Relaxed structures from a DFT study of Ga on Al's site at the threading edge (a-type) dislocation in AlN (P63mc)

They can include metastable forms and reference structures, such as a clean host or a free molecule. Learned potentials proposed many of the starting structures, and made any amorphous part.

The defect in the dipole's cell (Al339GaN340, charge +1), relaxed in r2SCAN:
680
Lattice="26.4386 0 -0.0002 1.6211 26.9622 -0.0001 0 0 9.9566" pbc="T T T"
Al 20.394 21.869 0.002
Ga 24.019 21.896 0.041
N 8.977 9.06 1.827
N 22.182 16.223 1.845
N 18.921 0.203 1.899
N 22.191 0.178 1.899
N 15.627 0.337 1.9
N 25.486 0.265 1.899
N 2.373 0.423 1.898
N 12.302 0.533 1.901
N 5.7 0.587 1.9
N 9 0.646 1.902
N 20.569 2.83 1.895
N 23.811 2.845 1.895
N 0.645 2.942 1.897
N 17.324 2.9 1.897
N 3.962 3.104 1.899
N 14.035 3.054 1.9
N 7.327 3.3 1.903
N 10.683 3.273 1.904
N 19.005 5.518 1.892
N 22.189 5.485 1.891
N 25.383 5.532 1.893
N 15.8 5.63 1.898
N 2.172 5.657 1.898
N 12.526 5.835 1.908
N 5.469 5.872 1.908
N 8.977 6.251 1.932
N 20.655 8.185 1.882
N 23.725 8.188 1.882
N 17.607 8.277 1.883
N 26.78 8.289 1.883
N 3.338 8.479 1.88
N 14.615 8.457 1.881
N 11.74 8.729 1.859
N 6.207 8.765 1.856
N 19.204 10.946 1.875
N 22.188 10.879 1.874
N 25.173 10.951 1.875
N 1.678 11.145 1.878
N 16.263 11.133 1.878
N 4.582 11.389 1.873
N 13.36 11.369 1.873
N 7.48 11.629 1.86
N 10.472 11.619 1.861
N 20.711 13.597 1.865
N 23.659 13.599 1.866
N 17.801 13.806 1.874
N 26.57 13.811 1.875
N 3.044 14.046 1.877
N 14.893 14.038 1.876
N 5.976 14.249 1.872
N 11.968 14.242 1.872
N 8.974 14.316 1.87
N 19.327 16.458 1.867
N 25.036 16.458 1.869
N 1.498 16.708 1.879
N 16.431 16.711 1.877
N 4.45 16.894 1.878
N 13.487 16.894 1.877
N 7.458 16.99 1.877
N 10.485 16.99 1.876
N 20.9 19.121 1.856
N 23.448 19.127 1.85
N 18.082 19.367 1.873
N 26.275 19.355 1.879
N 2.822 19.523 1.882
N 15.106 19.537 1.88
N 5.883 19.634 1.883
N 12.057 19.642 1.882
N 8.973 19.676 1.882
N 20.412 21.842 1.909
N 27.323 22.05 1.902
N 17.037 22.08 1.899
N 4.155 22.21 1.894
N 13.784 22.241 1.893
N 7.375 22.303 1.891
N 10.577 22.316 1.891
N 22.174 24.468 1.905
N 25.499 24.543 1.904
N 18.85 24.579 1.903
N 2.403 24.719 1.899
N 15.52 24.783 1.899
N 5.709 24.874 1.896
N 12.236 24.923 1.897
N 8.979 24.954 1.896
N 23.941 21.831 1.973
Al 22.154 20.669 2.389
Al 18.935 2.011 2.475
Al 22.191 1.986 2.475
Al 15.656 2.142 2.476
Al 25.463 2.066 2.476
Al 2.332 2.217 2.477
Al 12.331 2.339 2.477
Al 5.67 2.39 2.477
Al 9 2.46 2.478
Al 20.59 4.628 2.477
Al 23.794 4.642 2.477
Al 0.581 4.735 2.478
Al 17.381 4.698 2.478
Al 14.133 4.848 2.482
Al 3.855 4.892 2.482
Al 7.221 5.092 2.499
Al 10.8 5.059 2.507
Al 19.102 7.313 2.48
Al 22.19 7.279 2.478
Al 25.284 7.326 2.48
Al 1.911 7.448 2.482
Al 16.045 7.424 2.482
Al 4.902 7.635 2.483
Al 13.055 7.605 2.484
Al 7.716 7.929 2.487
Al 10.22 7.902 2.485
Al 20.678 9.973 2.478
Al 23.7 9.977 2.478
Al 17.679 10.072 2.479
Al 26.702 10.083 2.479
Al 3.212 10.279 2.478
Al 14.733 10.259 2.478
Al 6.111 10.542 2.476
Al 11.833 10.515 2.475
Al 8.974 10.763 2.477
Al 19.203 12.726 2.476
Al 22.185 12.653 2.476
Al 25.17 12.731 2.477
Al 1.658 12.942 2.477
Al 16.278 12.931 2.475
Al 4.571 13.179 2.476
Al 13.369 13.163 2.475
Al 7.49 13.383 2.478
Al 10.455 13.375 2.478
Al 20.695 15.355 2.475
Al 23.668 15.355 2.476
Al 17.804 15.597 2.474
Al 26.561 15.599 2.476
Al 3.031 15.839 2.477
Al 14.902 15.834 2.475
Al 5.979 16.025 2.478
Al 11.961 16.02 2.477
Al 8.972 16.088 2.477
Al 22.176 17.941 2.464
Al 19.409 18.234 2.469
Al 24.938 18.234 2.471
Al 1.39 18.498 2.479
Al 16.533 18.505 2.475
Al 4.386 18.678 2.476
Al 13.55 18.681 2.475
Al 7.439 18.772 2.475
Al 10.506 18.772 2.475
Al 18.627 21.11 2.45
Al 25.739 21.089 2.477
Al 2.579 21.297 2.471
Al 15.354 21.314 2.468
Al 5.793 21.417 2.473
Al 12.156 21.427 2.472
Al 8.978 21.461 2.473
Al 20.491 23.651 2.464
Al 23.848 23.654 2.483
Al 27.218 23.838 2.474
Al 17.135 23.873 2.47
Al 4.092 23.997 2.474
Al 13.844 24.032 2.473
Al 7.36 24.093 2.474
Al 10.599 24.107 2.474
Al 22.172 26.294 2.472
Al 18.873 26.393 2.472
Al 25.474 26.356 2.474
Al 2.363 26.513 2.475
Al 15.55 26.585 2.474
Al 5.686 26.669 2.474
Al 12.251 26.725 2.474
Al 8.98 26.754 2.474
N 7.692 7.843 4.343
N 10.247 7.823 4.344
N 8.973 10.731 4.334
N 20.685 15.332 4.349
N 22.178 17.895 4.316
N 19.409 18.212 4.345
N 24.942 18.208 4.347
N 18.933 2.031 4.386
N 22.192 2.005 4.386
N 25.465 2.091 4.385
N 2.335 2.248 4.387
N 15.65 2.167 4.388
N 5.676 2.422 4.392
N 12.322 2.37 4.393
N 8.999 2.487 4.394
N 20.591 4.641 4.38
N 17.383 4.712 4.383
N 23.794 4.657 4.38
N 0.58 4.754 4.382
N 3.853 4.916 4.388
N 14.131 4.869 4.389
N 7.24 5.129 4.397
N 10.765 5.104 4.398
N 19.105 7.311 4.372
N 22.191 7.281 4.372
N 25.281 7.327 4.371
N 1.9 7.44 4.37
N 16.054 7.414 4.371
N 4.88 7.611 4.364
N 13.075 7.581 4.365
N 20.675 9.965 4.366
N 23.703 9.969 4.366
N 17.671 10.056 4.366
N 26.709 10.069 4.366
N 14.725 10.236 4.367
N 3.22 10.258 4.367
N 6.116 10.512 4.356
N 11.826 10.485 4.358
N 22.185 12.64 4.359
N 19.189 12.708 4.361
N 25.182 12.713 4.361
N 1.673 12.92 4.366
N 16.262 12.909 4.365
N 13.354 13.139 4.364
N 4.584 13.156 4.364
N 7.498 13.361 4.354
N 10.445 13.353 4.354
N 23.678 15.332 4.35
N 17.793 15.576 4.361
N 26.572 15.579 4.363
N 3.04 15.821 4.368
N 14.892 15.814 4.367
N 5.985 16.011 4.364
N 11.954 16.004 4.364
N 8.971 16.077 4.363
N 1.383 18.486 4.371
N 16.541 18.491 4.368
N 4.382 18.673 4.373
N 13.553 18.673 4.371
N 7.438 18.77 4.372
N 10.506 18.769 4.371
N 22.165 20.704 4.425
N 18.64 21.111 4.393
N 25.712 21.096 4.409
N 2.564 21.307 4.388
N 15.365 21.321 4.386
N 5.787 21.429 4.382
N 12.161 21.436 4.381
N 8.978 21.472 4.38
N 20.489 23.678 4.391
N 23.848 23.667 4.402
N 17.135 23.896 4.388
N 27.215 23.862 4.389
N 4.091 24.022 4.386
N 7.36 24.115 4.384
N 10.599 24.126 4.384
N 13.845 24.053 4.386
N 22.171 26.312 4.391
N 18.868 26.418 4.39
N 25.475 26.378 4.389
N 2.365 26.543 4.387
N 15.544 26.613 4.389
N 5.69 26.699 4.388
N 8.981 26.78 4.388
N 12.249 26.751 4.388
Al 12.54 5.838 4.944
Al 5.45 5.875 4.942
Al 8.975 6.285 4.866
Al 18.918 0.229 4.964
Al 22.192 0.205 4.964
Al 25.49 0.297 4.964
Al 15.62 0.365 4.963
Al 2.376 0.455 4.964
Al 5.702 0.611 4.962
Al 12.298 0.557 4.962
Al 8.999 0.664 4.961
Al 20.57 2.849 4.963
Al 17.324 2.92 4.963
Al 23.812 2.867 4.963
Al 0.645 2.967 4.962
Al 3.96 3.129 4.961
Al 14.035 3.077 4.961
Al 7.326 3.322 4.955
Al 10.68 3.298 4.955
Al 19.011 5.527 4.962
Al 22.19 5.496 4.962
Al 25.378 5.544 4.961
Al 15.812 5.637 4.959
Al 2.158 5.667 4.957
Al 20.656 8.182 4.965
Al 23.724 8.187 4.964
Al 17.61 8.27 4.965
Al 26.776 8.284 4.965
Al 14.623 8.442 4.966
Al 3.33 8.466 4.965
Al 6.209 8.738 4.959
Al 11.74 8.704 4.959
Al 8.976 9.01 4.953
Al 19.197 10.931 4.966
Al 22.187 10.868 4.967
Al 25.18 10.936 4.967
Al 1.687 11.126 4.965
Al 16.254 11.113 4.965
Al 13.35 11.348 4.964
Al 4.592 11.369 4.965
Al 7.49 11.605 4.964
Al 10.461 11.595 4.964
Al 20.702 13.577 4.967
Al 23.667 13.578 4.968
Al 17.786 13.783 4.964
Al 26.585 13.788 4.965
Al 3.059 14.025 4.966
Al 14.877 14.015 4.965
Al 5.989 14.231 4.966
Al 11.955 14.223 4.965
Al 8.974 14.303 4.965
Al 22.181 16.191 4.966
Al 19.32 16.429 4.964
Al 25.043 16.427 4.967
Al 1.506 16.686 4.969
Al 16.423 16.688 4.966
Al 4.457 16.879 4.969
Al 13.479 16.878 4.968
Al 7.461 16.981 4.967
Al 10.482 16.981 4.967
Al 20.925 19.041 4.97
Al 23.429 19.035 4.985
Al 18.101 19.343 4.97
Al 26.257 19.327 4.976
Al 2.814 19.515 4.973
Al 15.114 19.527 4.97
Al 5.881 19.634 4.969
Al 12.06 19.64 4.968
Al 8.973 19.677 4.968
Al 20.373 21.888 4.989
Al 23.959 21.874 4.997
Al 17.035 22.101 4.968
Al 27.326 22.075 4.974
Al 4.154 22.229 4.968
Al 7.376 22.318 4.966
Al 10.578 22.328 4.965
Al 13.785 22.255 4.966
Al 22.167 24.498 4.969
Al 18.839 24.61 4.966
Al 25.509 24.577 4.97
Al 2.407 24.75 4.967
Al 15.514 24.808 4.964
Al 5.711 24.899 4.965
Al 12.234 24.943 4.964
Al 8.98 24.973 4.964
N 11.74 8.729 6.838
N 6.207 8.765 6.835
N 8.977 9.06 6.806
N 7.481 11.628 6.838
N 10.472 11.619 6.839
N 20.711 13.598 6.843
N 23.659 13.599 6.844
N 11.968 14.242 6.85
N 8.974 14.316 6.848
N 22.181 16.224 6.823
N 19.326 16.459 6.846
N 25.038 16.458 6.848
N 20.895 19.118 6.825
N 23.452 19.123 6.841
N 18.921 0.203 6.878
N 22.19 0.178 6.878
N 15.626 0.337 6.879
N 25.486 0.266 6.877
N 2.373 0.424 6.876
N 12.302 0.533 6.879
N 5.7 0.587 6.878
N 9 0.646 6.88
N 20.569 2.83 6.873
N 23.811 2.845 6.873
N 0.645 2.942 6.875
N 17.324 2.9 6.875
N 3.962 3.104 6.877
N 14.035 3.054 6.879
N 7.327 3.3 6.881
N 10.682 3.273 6.882
N 19.005 5.518 6.871
N 22.189 5.485 6.869
N 25.383 5.532 6.871
N 15.8 5.63 6.877
N 2.172 5.657 6.877
N 12.526 5.835 6.886
N 5.469 5.872 6.886
N 8.977 6.251 6.91
N 20.655 8.185 6.861
N 23.725 8.189 6.861
N 17.607 8.278 6.862
N 26.78 8.289 6.861
N 3.338 8.479 6.858
N 14.615 8.457 6.86
N 19.204 10.946 6.853
N 22.188 10.879 6.852
N 25.173 10.951 6.853
N 1.678 11.145 6.856
N 16.263 11.133 6.856
N 4.583 11.389 6.851
N 13.36 11.369 6.852
N 17.801 13.807 6.853
N 26.571 13.811 6.854
N 3.044 14.046 6.855
N 14.893 14.038 6.855
N 5.976 14.249 6.85
N 1.499 16.708 6.857
N 16.43 16.711 6.855
N 4.45 16.894 6.856
N 13.486 16.894 6.855
N 7.458 16.99 6.855
N 10.485 16.99 6.855
N 18.077 19.367 6.852
N 26.28 19.351 6.853
N 2.824 19.523 6.861
N 15.104 19.537 6.858
N 5.883 19.634 6.861
N 12.057 19.642 6.86
N 8.973 19.676 6.861
N 20.4 21.846 6.881
N 23.939 21.835 6.888
N 17.034 22.081 6.876
N 27.327 22.052 6.876
N 4.155 22.21 6.872
N 13.783 22.241 6.871
N 7.375 22.304 6.869
N 10.576 22.316 6.869
N 22.169 24.47 6.883
N 25.503 24.545 6.881
N 18.848 24.58 6.882
N 2.403 24.72 6.877
N 15.519 24.783 6.877
N 5.709 24.874 6.875
N 12.236 24.924 6.875
N 8.979 24.954 6.874
Al 22.174 17.945 7.442
Al 19.407 18.238 7.446
Al 22.129 20.666 7.357
Al 18.62 21.109 7.433
Al 25.728 21.093 7.419
Al 2.578 21.297 7.447
Al 15.352 21.314 7.446
Al 23.85 23.641 7.434
Al 20.49 23.653 7.445
Al 17.134 23.873 7.449
Al 18.935 2.012 7.453
Al 22.191 1.986 7.453
Al 15.655 2.142 7.454
Al 25.463 2.066 7.454
Al 2.332 2.217 7.455
Al 12.331 2.34 7.456
Al 5.67 2.39 7.455
Al 9 2.46 7.456
Al 20.59 4.628 7.455
Al 23.794 4.642 7.455
Al 0.581 4.735 7.457
Al 17.381 4.698 7.456
Al 14.133 4.848 7.46
Al 3.855 4.892 7.46
Al 7.221 5.092 7.477
Al 10.799 5.059 7.485
Al 19.102 7.313 7.458
Al 22.19 7.28 7.457
Al 25.284 7.326 7.458
Al 1.911 7.448 7.46
Al 16.045 7.424 7.46
Al 4.902 7.635 7.461
Al 13.055 7.605 7.462
Al 7.716 7.928 7.465
Al 10.22 7.902 7.463
Al 20.678 9.973 7.456
Al 23.7 9.977 7.456
Al 17.679 10.072 7.457
Al 26.702 10.083 7.458
Al 3.213 10.279 7.457
Al 14.733 10.259 7.456
Al 6.111 10.542 7.454
Al 11.833 10.515 7.454
Al 8.974 10.763 7.455
Al 19.203 12.727 7.454
Al 22.185 12.653 7.454
Al 25.169 12.731 7.455
Al 1.659 12.941 7.455
Al 16.278 12.931 7.454
Al 4.571 13.179 7.454
Al 13.369 13.163 7.454
Al 7.49 13.382 7.456
Al 10.455 13.375 7.456
Al 20.695 15.356 7.453
Al 23.667 15.357 7.454
Al 17.803 15.597 7.453
Al 26.562 15.599 7.454
Al 3.032 15.839 7.455
Al 14.901 15.834 7.454
Al 5.979 16.025 7.456
Al 11.961 16.02 7.455
Al 8.972 16.088 7.456
Al 24.942 18.235 7.451
Al 1.392 18.499 7.456
Al 16.531 18.505 7.454
Al 4.387 18.678 7.455
Al 13.548 18.681 7.454
Al 7.439 18.772 7.454
Al 10.505 18.772 7.453
Al 5.793 21.417 7.451
Al 12.155 21.427 7.45
Al 8.978 21.461 7.451
Al 27.218 23.838 7.45
Al 4.092 23.997 7.452
Al 13.844 24.032 7.451
Al 7.36 24.093 7.452
Al 10.599 24.107 7.452
Al 22.171 26.293 7.451
Al 18.873 26.394 7.451
Al 25.474 26.355 7.451
Al 2.363 26.513 7.453
Al 15.55 26.586 7.452
Al 5.686 26.669 7.453
Al 12.251 26.726 7.453
Al 8.98 26.754 7.453
N 19.105 7.311 9.35
N 22.191 7.281 9.35
N 25.281 7.327 9.35
N 1.901 7.441 9.348
N 16.054 7.414 9.349
N 4.88 7.611 9.342
N 13.075 7.581 9.344
N 7.692 7.843 9.322
N 10.246 7.822 9.323
N 20.675 9.964 9.344
N 23.703 9.969 9.344
N 17.671 10.056 9.345
N 26.709 10.069 9.345
N 14.724 10.236 9.346
N 3.22 10.258 9.345
N 6.116 10.512 9.334
N 11.826 10.485 9.337
N 8.973 10.731 9.312
N 22.185 12.64 9.337
N 19.189 12.708 9.339
N 25.182 12.713 9.339
N 1.673 12.92 9.344
N 16.262 12.908 9.344
N 13.354 13.139 9.343
N 4.585 13.156 9.342
N 7.498 13.361 9.332
N 10.445 13.353 9.333
N 20.684 15.331 9.327
N 23.678 15.332 9.328
N 17.792 15.575 9.34
N 26.571 15.58 9.342
N 3.041 15.82 9.346
N 14.892 15.814 9.345
N 5.986 16.011 9.343
N 11.954 16.004 9.342
N 8.971 16.077 9.341
N 22.175 17.891 9.296
N 19.405 18.21 9.323
N 24.941 18.214 9.329
N 1.386 18.484 9.35
N 16.538 18.49 9.347
N 13.552 18.673 9.35
N 10.506 18.769 9.35
N 18.933 2.032 9.365
N 22.192 2.006 9.364
N 25.466 2.093 9.363
N 2.336 2.248 9.365
N 15.65 2.167 9.367
N 5.676 2.422 9.371
N 12.322 2.37 9.371
N 8.999 2.487 9.372
N 20.591 4.641 9.359
N 17.383 4.712 9.361
N 23.794 4.657 9.358
N 0.58 4.755 9.361
N 3.854 4.917 9.366
N 14.131 4.869 9.367
N 7.24 5.129 9.376
N 10.765 5.104 9.376
N 4.384 18.672 9.351
N 7.438 18.77 9.35
N 22.047 20.676 9.38
N 18.634 21.111 9.374
N 25.763 21.085 9.354
N 2.571 21.307 9.366
N 15.364 21.321 9.365
N 5.789 21.429 9.36
N 12.161 21.436 9.359
N 8.978 21.472 9.358
N 20.49 23.674 9.372
N 23.854 23.708 9.358
N 17.134 23.896 9.367
N 27.218 23.865 9.369
N 4.092 24.023 9.365
N 7.361 24.115 9.363
N 10.599 24.126 9.362
N 13.844 24.053 9.364
N 22.17 26.314 9.37
N 18.869 26.416 9.369
N 25.478 26.386 9.367
N 2.366 26.545 9.366
N 15.544 26.613 9.368
N 5.69 26.7 9.366
N 8.981 26.78 9.366
N 12.249 26.751 9.367
Al 8.975 6.285 9.845
Al 18.917 0.23 9.942
Al 22.192 0.207 9.942
Al 25.492 0.3 9.942
Al 15.621 0.364 9.941
Al 2.376 0.456 9.942
Al 5.702 0.612 9.941
Al 12.298 0.557 9.94
Al 8.999 0.664 9.94
Al 20.57 2.85 9.941
Al 17.324 2.921 9.941
Al 23.812 2.868 9.941
Al 0.645 2.969 9.94
Al 3.961 3.13 9.939
Al 14.035 3.076 9.939
Al 7.326 3.322 9.933
Al 10.68 3.298 9.934
Al 19.01 5.527 9.94
Al 22.19 5.496 9.94
Al 25.378 5.544 9.939
Al 15.812 5.637 9.937
Al 2.159 5.668 9.936
Al 12.54 5.837 9.922
Al 5.45 5.875 9.92
Al 20.656 8.182 9.943
Al 23.724 8.187 9.943
Al 17.61 8.27 9.943
Al 26.776 8.284 9.943
Al 14.623 8.442 9.944
Al 3.33 8.466 9.944
Al 6.209 8.738 9.937
Al 11.74 8.704 9.938
Al 8.976 9.01 9.931
Al 19.196 10.931 9.945
Al 22.187 10.867 9.945
Al 25.18 10.936 9.945
Al 1.687 11.126 9.944
Al 16.254 11.113 9.943
Al 13.35 11.348 9.943
Al 4.593 11.369 9.943
Al 7.49 11.605 9.942
Al 10.461 11.595 9.942
Al 20.702 13.576 9.945
Al 23.667 13.577 9.946
Al 17.786 13.783 9.942
Al 26.585 13.788 9.944
Al 3.059 14.024 9.944
Al 14.877 14.015 9.943
Al 5.989 14.231 9.944
Al 11.954 14.223 9.944
Al 8.974 14.303 9.943
Al 22.18 16.19 9.944
Al 19.319 16.429 9.941
Al 25.041 16.429 9.944
Al 1.507 16.684 9.947
Al 16.422 16.687 9.944
Al 4.458 16.879 9.947
Al 13.479 16.878 9.946
Al 7.461 16.981 9.946
Al 10.482 16.981 9.945
Al 20.919 19.046 9.945
Al 18.098 19.343 9.946
Al 15.113 19.527 9.948
Al 5.882 19.634 9.948
Al 12.06 19.641 9.947
Al 8.974 19.677 9.946
Al 17.036 22.1 9.947
Al 4.157 22.229 9.947
Al 7.377 22.318 9.945
Al 10.578 22.328 9.944
Al 13.785 22.255 9.944
Al 22.163 24.501 9.946
Al 18.842 24.606 9.943
Al 25.518 24.59 9.946
Al 2.41 24.753 9.945
Al 15.515 24.808 9.943
Al 5.712 24.9 9.944
Al 12.234 24.943 9.942
Al 8.98 24.974 9.942
Al 23.421 19.043 9.95
Al 26.264 19.324 9.954
Al 2.817 19.515 9.951
Al 27.341 22.078 9.952
